Relaxed structures from a DFT study of these cases:
- an O vacancy with added F near the interface of amorphous SiO2 on amorphous InGaZnO4 (model 2)
- an O vacancy near the interface of amorphous SiO2 on amorphous InGaZnO4 (model 2)

They can include metastable forms and reference structures, such as a clean host or a free molecule. Learned potentials proposed many of the starting structures, and made any amorphous part.

A periodic cell (FGa20In20O149Si35Zn20, net moment 1 μB), relaxed in HSE06:
245
Lattice="11 0 0 0 11 0 0 0 26.7144" pbc="T T T"
In 0.005 9.038 0.099
O 3.502 9.028 0.112
Zn 9.034 1.159 0.243
O 6.973 1.53 0.176
In 8.547 5.986 0.349
O 7.33 4.066 0.467
Zn 10.688 3.532 0.659
O 6.684 6.883 0.72
O 6.848 9.494 0.756
Zn 5.906 0.181 0.936
O 9.734 10.517 0.982
Ga 2.55 10.523 1.108
Zn 2.652 7.545 1.235
O 9.675 7.757 1.264
O 3.955 6.242 1.709
O 4.252 0.001 1.766
O 9.485 2.394 1.766
Zn 2.327 2.566 1.774
O 1.437 9.173 1.797
O 0.985 4.057 2.037
O 1.639 0.841 2.154
O 9.13 5.31 2.22
In 8.44 9.255 2.274
Zn 10.562 0.744 2.463
Zn 10.679 6.64 2.522
In 7.898 3.443 2.613
In 5.704 6.654 2.624
O 3.55 3.354 2.954
O 1.503 6.861 2.951
In 2.845 5.256 3.222
O 6.611 2.012 3.371
O 7.465 7.636 3.426
Ga 4.583 10.268 3.461
O 8.949 10.822 3.528
O 6.746 5.067 3.653
Ga 1.669 8.611 3.656
O 3.559 8.76 3.694
O 6.394 10.193 3.708
In 0.074 3.64 3.866
Ga 8.468 5.965 3.942
Zn 4.814 2.405 4.024
O 0.161 1.652 4.223
Zn 1.921 0.837 4.298
Ga 7.366 0.678 4.436
O 9.137 4.064 4.445
O 4.438 6.258 4.434
O 3.879 0.621 4.493
O 10.036 6.772 4.49
O 0.939 10.023 4.623
O 1.565 4.665 5.089
Zn 6.899 8.683 5.11
Zn 10.095 0.103 5.157
Ga 5.728 5.136 5.353
Ga 3.73 7.717 5.473
O 1.812 7.796 5.549
O 4.57 3.646 5.599
O 8.636 1.342 5.653
O 5.049 9.012 5.951
Ga 2.776 3.626 6.144
O 6.673 6.718 6.113
O 8.322 9.564 6.098
O 6.185 0.952 6.23
In 0.262 6.357 6.154
O 2.348 1.815 6.265
In 9.026 3.236 6.437
O 7.039 4.22 6.428
In 4.321 0.067 6.517
Ga 1.109 9.491 6.475
O 0.009 10.978 6.927
O 3.988 6.685 7.05
O 9.553 5.306 7.139
Zn 7.867 0.378 7.29
Zn 6.158 2.677 7.286
Ga 7.738 5.784 7.338
O 2.716 9.884 7.267
Ga 0.895 1.497 7.419
O 10.878 3.017 7.418
Zn 5.587 7.75 7.49
O 10.886 8.328 7.452
Ga 9.061 8.827 7.573
O 2.823 4.119 7.899
O 8.046 2.263 8.147
O 1.073 6.101 8.202
Ga 2.976 5.952 8.373
O 8.205 7.399 8.351
O 4.425 0.622 8.588
Zn 10.954 4.527 8.643
O 8.387 10.112 8.78
Zn 3.338 2.513 8.885
O 5.413 3.063 9.024
O 5.438 8.752 9.05
O 1.659 1.455 9.093
O 7.173 5.266 9.081
Ga 0.663 7.818 9.244
In 3.561 9.706 9.173
O 2.576 7.751 9.562
Ga 8.603 2.696 9.825
O 4.152 5.745 9.83
Ga 8.698 6.186 9.825
Ga 5.645 4.65 9.931
Zn 9.838 10.57 10.021
O 0.501 9.569 10.051
O 9.957 1.505 10.189
O 9.479 4.389 10.153
O 10.312 7.08 10.241
In 7.052 8.97 10.279
In 5.279 1.341 10.418
Ga 0.688 1.988 10.531
O 3.702 2.637 10.864
O 1.041 3.787 10.894
O 7.359 2.155 11.116
Ga 3.671 7.073 11.141
O 3.484 10.567 11.056
O 7.862 7.142 11.183
O 6.1 10.629 11.298
O 8.726 9.741 11.524
Ga 2.741 3.896 11.685
In 1.568 10.105 11.743
O 5.914 4.746 11.761
Zn 10.572 4.675 11.918
O 5.269 7.848 11.88
O 0.913 1.089 12.108
In 9.64 7.948 12.246
O 2.97 5.672 12.251
O 2.687 8.258 12.291
In 7.638 0.404 12.418
Zn 6.904 3.382 12.688
In 4.39 9.63 12.732
O 10.752 6.308 12.85
In 6.666 6.424 12.764
Zn 1.435 7.055 13.186
O 0.295 9.051 13.306
O 6.179 1.806 13.486
O 2.615 3.413 13.462
O 10.335 3.441 13.616
O 8.064 4.711 13.574
O 8.14 7.571 13.834
O 2.426 10.486 13.795
O 8.933 0.653 13.888
In 0.961 2.105 13.878
O 5.553 10.448 14.187
In 3.457 5.099 14.261
O 5.271 6.222 14.423
Si 1.129 9.851 14.479
Si 9.17 4.06 14.585
Si 5.598 0.958 14.745
O 0.153 0.052 15
O 2.169 6.509 15.097
O 4.162 1.529 15.247
Si 9.521 10.928 15.162
O 8.315 2.976 15.441
Si 8.158 8.071 15.367
O 9.006 9.428 15.378
O 4.028 8.235 15.642
O 1.63 2.432 15.731
Si 5.295 7.233 15.718
O 9.86 4.963 15.771
O 6.598 8.14 15.822
O 1.438 8.921 15.757
O 6.592 1.093 16.032
Si 3.156 2.407 16.125
O 3.854 3.985 16.142
Si 2.519 7.776 16.058
O 9.177 0.723 16.517
Si 7.977 1.792 16.473
O 8.823 7.165 16.508
O 5.083 6.213 16.963
Si 9.389 5.785 17.081
Si 4.633 4.734 17.405
O 2.534 7.536 17.643
O 3.158 1.974 17.672
O 5.899 3.871 17.817
O 8.248 5 17.92
O 7.936 2.354 17.985
O 10.536 6.154 18.166
O 0.749 0.782 18.421
Si 7.376 3.769 18.468
O 3.615 4.821 18.631
Si 2.016 1.777 18.784
Si 2.564 7.923 19.205
O 1.373 3.173 19.283
O 9.88 9.78 19.272
O 2.988 9.45 19.5
Si 10.864 0.058 19.577
Si 10.843 6.546 19.708
O 1.117 7.526 19.781
O 2.896 1.086 19.959
O 3.633 7.033 20.009
O 7.311 3.764 20.076
Si 3.764 5.442 20.121
O 9.926 1.129 20.373
O 9.681 7.429 20.438
O 0.102 5.152 20.516
Si 2.564 10.622 20.541
Si 9.294 8.994 20.603
Si 1.234 3.995 20.666
O 5.221 5.202 20.695
O 0.967 10.527 20.652
O 2.63 4.743 21.02
O 7.703 9.057 20.967
Si 6.469 4.41 21.28
Si 9.41 0.58 21.812
O 0.961 2.905 21.825
O 7.791 0.533 21.934
O 9.822 9.966 21.85
O 7.393 5.512 22.007
O 3.21 10.542 21.992
Si 7.247 10.013 22.225
O 5.917 3.286 22.28
O 5.657 9.901 22.302
O 10.05 1.499 22.965
Si 4.426 10.648 23.023
Si 0.447 2.286 23.214
Si 8.265 5.914 23.262
O 8.831 7.404 23.286
O 4.935 1.13 23.403
O 9.525 4.951 23.424
Si 5.344 2.663 23.637
O 7.816 9.682 23.723
O 1.403 1.279 24.053
O 3.986 3.391 24.183
O 0.381 3.502 24.261
O 0.842 6.025 24.289
Si 8.853 8.622 24.373
O 3.931 9.94 24.373
Si 10.696 4.911 24.528
F 7.355 5.68 24.56
O 3.133 7.398 24.721
O 6.501 2.896 24.758
O 10.259 9.111 24.888
Si 3.964 8.656 25.341
Si 2.01 6.408 25.354
O 5.533 8.233 25.413
Si 1.248 1.316 25.685
Si 3.491 3.58 25.713
O 8.098 7.958 25.691
O 2.747 5.008 25.843
O 10.086 4.952 26.044
O 10.829 1.865 26.23
O 2.429 2.41 26.249
O 1.567 10.845 26.255
Si 6.412 3.002 26.385
Si 6.698 8.206 26.497
O 1.284 7.167 26.574
O 4.806 3.303 26.655

A periodic cell (FGa20In20O149Si35Zn20, net moment 1 μB), relaxed in HSE06:
245
Lattice="11 0 0 0 11 0 0 0 26.7144" pbc="T T T"
O 6.941 1.422 0.128
In 8.365 5.726 0.138
O 3.515 9.039 0.106
In 10.981 9.023 0.082
Zn 8.995 1.138 0.226
Zn 10.702 3.488 0.646
O 7.213 3.899 0.598
O 6.705 6.892 0.773
O 6.87 9.457 0.793
Zn 5.866 0.081 0.878
O 9.744 10.538 0.993
Ga 2.54 10.514 1.094
Zn 2.671 7.558 1.224
O 9.729 7.826 1.321
Zn 2.342 2.558 1.741
O 3.958 6.247 1.722
O 9.493 2.377 1.776
O 1.456 9.164 1.806
O 4.238 10.994 1.776
O 0.986 4.054 2.047
O 9.066 5.319 2.116
O 1.641 0.84 2.156
In 8.476 9.23 2.259
Zn 10.561 0.731 2.434
Zn 10.696 6.564 2.373
In 7.894 3.415 2.619
In 5.722 6.64 2.611
O 3.504 3.337 2.999
O 1.486 6.833 2.952
In 2.839 5.257 3.208
O 6.602 2.016 3.419
O 7.458 7.638 3.458
Ga 4.56 10.266 3.466
O 8.925 10.799 3.54
Ga 1.642 8.589 3.638
O 6.754 5.068 3.666
O 3.536 8.759 3.724
In 0.075 3.612 3.845
Ga 8.483 5.979 3.842
O 6.358 10.184 3.751
Zn 4.804 2.403 4.039
O 0.157 1.634 4.227
Zn 1.913 0.819 4.265
Ga 7.361 0.653 4.428
O 9.151 4.047 4.406
O 4.435 6.258 4.431
O 10.058 6.714 4.438
O 3.86 0.619 4.504
O 0.922 10.005 4.617
Zn 10.087 0.101 5.145
O 1.537 4.652 5.094
Zn 6.88 8.679 5.117
Ga 5.73 5.143 5.346
Ga 3.715 7.717 5.465
O 4.562 3.661 5.609
O 1.789 7.783 5.551
O 8.619 1.33 5.654
O 5.028 9.01 5.973
Ga 2.765 3.631 6.145
In 0.246 6.352 6.121
O 6.636 6.715 6.144
O 8.297 9.56 6.114
O 6.163 0.954 6.259
O 2.345 1.823 6.277
In 9.009 3.231 6.406
O 7.043 4.217 6.419
In 4.307 0.062 6.523
Ga 1.096 9.488 6.465
O 0 10.979 6.918
O 3.953 6.691 7.046
O 9.548 5.305 7.104
Zn 7.85 0.375 7.291
Zn 6.15 2.683 7.282
Ga 7.734 5.784 7.33
O 2.696 9.888 7.273
Ga 0.882 1.499 7.412
O 10.858 3.016 7.393
O 10.869 8.334 7.447
Zn 5.554 7.744 7.501
Ga 9.046 8.831 7.582
O 2.803 4.127 7.902
O 8.041 2.267 8.142
O 1.048 6.104 8.177
O 8.212 7.387 8.345
Ga 2.95 5.961 8.372
O 4.403 0.623 8.597
Zn 10.926 4.532 8.61
O 8.369 10.111 8.791
Zn 3.317 2.518 8.883
O 5.398 3.075 9.015
O 1.635 1.47 9.092
O 7.171 5.262 9.075
O 5.418 8.747 9.062
Ga 0.643 7.824 9.233
In 3.543 9.709 9.178
O 2.552 7.75 9.555
Ga 8.595 2.701 9.818
O 4.146 5.762 9.821
Ga 8.689 6.192 9.825
Ga 5.636 4.661 9.923
Zn 9.815 10.579 10.033
O 9.479 4.394 10.138
O 0.479 9.575 10.051
O 9.948 1.513 10.196
O 10.303 7.084 10.239
In 7.025 8.98 10.297
In 5.278 1.359 10.409
Ga 0.678 1.997 10.542
O 3.697 2.644 10.86
O 1.038 3.792 10.906
O 7.349 2.163 11.108
Ga 3.669 7.08 11.143
O 3.465 10.561 11.061
O 7.854 7.151 11.179
O 6.083 10.65 11.292
O 8.703 9.748 11.531
Ga 2.74 3.899 11.691
O 5.918 4.762 11.75
In 1.548 10.111 11.743
Zn 10.57 4.677 11.922
O 5.265 7.869 11.883
O 0.912 1.101 12.119
In 9.636 7.96 12.246
O 2.98 5.675 12.252
O 2.675 8.259 12.286
In 7.608 0.409 12.438
Zn 6.912 3.4 12.678
O 10.749 6.318 12.84
In 6.669 6.435 12.766
In 4.363 9.64 12.754
Zn 1.437 7.046 13.185
O 0.28 9.073 13.295
O 6.185 1.839 13.493
O 2.624 3.419 13.465
O 10.335 3.444 13.621
O 8.074 4.72 13.563
O 8.147 7.587 13.833
O 2.419 10.488 13.797
O 8.922 0.651 13.893
In 0.969 2.115 13.898
O 5.565 10.485 14.168
In 3.471 5.1 14.27
O 5.283 6.229 14.414
Si 1.113 9.86 14.478
Si 9.172 4.072 14.59
Si 5.604 0.989 14.751
O 0.148 0.069 15.005
O 2.171 6.51 15.083
O 4.163 1.552 15.243
Si 9.512 10.944 15.178
Si 8.155 8.086 15.369
O 9.019 9.434 15.397
O 8.315 3.002 15.459
O 4.021 8.252 15.577
O 1.653 2.47 15.742
Si 5.295 7.261 15.697
O 1.422 8.914 15.743
O 9.865 4.988 15.757
O 6.587 8.185 15.79
O 6.589 1.125 16.043
Si 2.524 7.785 16.034
Si 3.179 2.441 16.138
O 3.893 4.012 16.154
O 9.167 0.749 16.525
Si 7.971 1.826 16.503
O 8.773 7.153 16.513
O 5.088 6.257 16.949
Si 9.411 5.8 17.083
Si 4.664 4.777 17.423
O 2.586 7.553 17.613
O 3.199 2.014 17.683
O 5.949 3.949 17.843
O 7.925 2.378 18.018
O 8.334 4.996 17.981
O 10.601 6.209 18.102
O 0.774 0.872 18.405
Si 7.406 3.805 18.536
O 3.649 4.863 18.648
Si 2.056 1.831 18.798
Si 2.621 7.96 19.174
O 9.878 9.89 19.201
O 1.433 3.232 19.296
O 3.026 9.497 19.434
Si 10.88 0.139 19.549
Si 10.894 6.603 19.649
O 1.174 7.568 19.746
O 2.925 1.119 19.967
O 3.691 7.085 19.988
O 7.329 3.821 20.144
Si 3.805 5.493 20.14
O 9.728 7.529 20.311
O 9.953 1.202 20.368
O 0.145 5.214 20.467
Si 9.318 9.08 20.527
Si 2.587 10.639 20.506
O 0.988 10.553 20.589
Si 1.27 4.056 20.676
O 5.25 5.239 20.725
O 7.732 9.099 20.908
O 2.654 4.819 21.037
Si 6.446 4.404 21.376
Si 9.427 0.625 21.799
O 0.979 2.968 21.833
O 9.857 10.018 21.787
O 7.812 0.545 21.941
O 3.22 10.495 21.954
O 5.804 3.207 22.238
Si 7.277 10.011 22.205
O 7.27 5.411 22.304
O 5.684 9.907 22.277
Si 8.79 5.936 22.527
O 10.069 1.543 22.952
Si 4.426 10.601 23.001
Si 0.476 2.31 23.214
O 8.963 7.365 23.26
O 4.874 1.084 23.426
O 9.576 4.865 23.455
Si 5.286 2.622 23.632
O 7.858 9.619 23.671
O 1.396 1.246 24.038
O 3.927 3.351 24.187
O 0.477 3.485 24.306
O 0.86 6.013 24.311
Si 8.888 8.556 24.347
O 3.92 9.86 24.328
Si 10.725 4.877 24.556
O 6.435 2.828 24.762
O 3.17 7.337 24.773
O 10.28 9.11 24.871
F 7.446 5.488 25.105
Si 3.991 8.62 25.345
Si 2.016 6.375 25.387
O 5.561 8.245 25.447
Si 1.207 1.281 25.666
Si 3.447 3.533 25.715
O 8.139 7.988 25.7
O 2.731 4.967 25.896
O 10.182 4.898 26.093
O 10.785 1.819 26.212
O 2.373 2.376 26.27
O 1.542 10.819 26.256
Si 6.346 2.901 26.384
Si 6.749 8.176 26.503
O 1.294 7.149 26.603
O 4.742 3.197 26.668
